Relaxed structures: Y2PCl3

In Y2PCl3, one P atom in 4 was replaced by O, Si or S. All runs used one cell of 24 atoms, in which the atoms and the lattice relaxed.

O substituting for P in Y2PCl3 (P4/mmm), 1 in 4, relaxed in PBEsol (Quantum ESPRESSO):
{"group": "Fmm2", "cell": {"a": 10.405, "b": 15.401, "c": 15.593}, "sites": [["Cl", "4a", 0, 0, 0.0018], ["Cl", "4a", 0, 0, 0.4974], ["Cl", "8c", 0, 0.2466, 0.7458], ["Cl", "16e", 0.2434, 0.1166, 0.6358], ["Cl", "16e", 0.2496, 0.1261, 0.8731], ["O", "4a", 0, 0, 0.7978], ["P", "4a", 0, 0, 0.2484], ["P", "8c", 0, 0.2456, 0.9961], ["Y", "8c", 0, 0.1147, 0.8671], ["Y", "8c", 0, 0.1233, 0.1251], ["Y", "8c", 0, 0.1257, 0.3705], ["Y", "8c", 0, 0.1363, 0.6101]]}

Si substituting for P in Y2PCl3 (P4/mmm), 1 in 4, relaxed in PBEsol (Quantum ESPRESSO):
{"group": "I4/mmm", "cell": {"a": 11.021, "c": 10.427}, "sites": [["Cl", "8h", 0.2484, 0.2484, 0.5], ["Cl", "16n", 0, 0.2373, 0.2478], ["P", "2b", 0, 0, 0.5], ["P", "4c", 0, 0.5, 0], ["Si", "2a", 0, 0, 0], ["Y", "8i", 0, 0.2601, 0], ["Y", "8j", 0, 0.2474, 0.5]]}

S substituting for P in Y2PCl3 (P4/mmm), 1 in 4, relaxed in PBEsol (Quantum ESPRESSO):
{"group": "I4/mmm", "cell": {"a": 10.911, "c": 10.456}, "sites": [["Cl", "8h", 0.2496, 0.2496, 0], ["Cl", "16n", 0, 0.2449, 0.2484], ["P", "2b", 0, 0, 0.5], ["P", "4c", 0, 0.5, 0], ["S", "2a", 0, 0, 0], ["Y", "8i", 0, 0.2538, 0], ["Y", "8j", 0, 0.2489, 0.5]]}
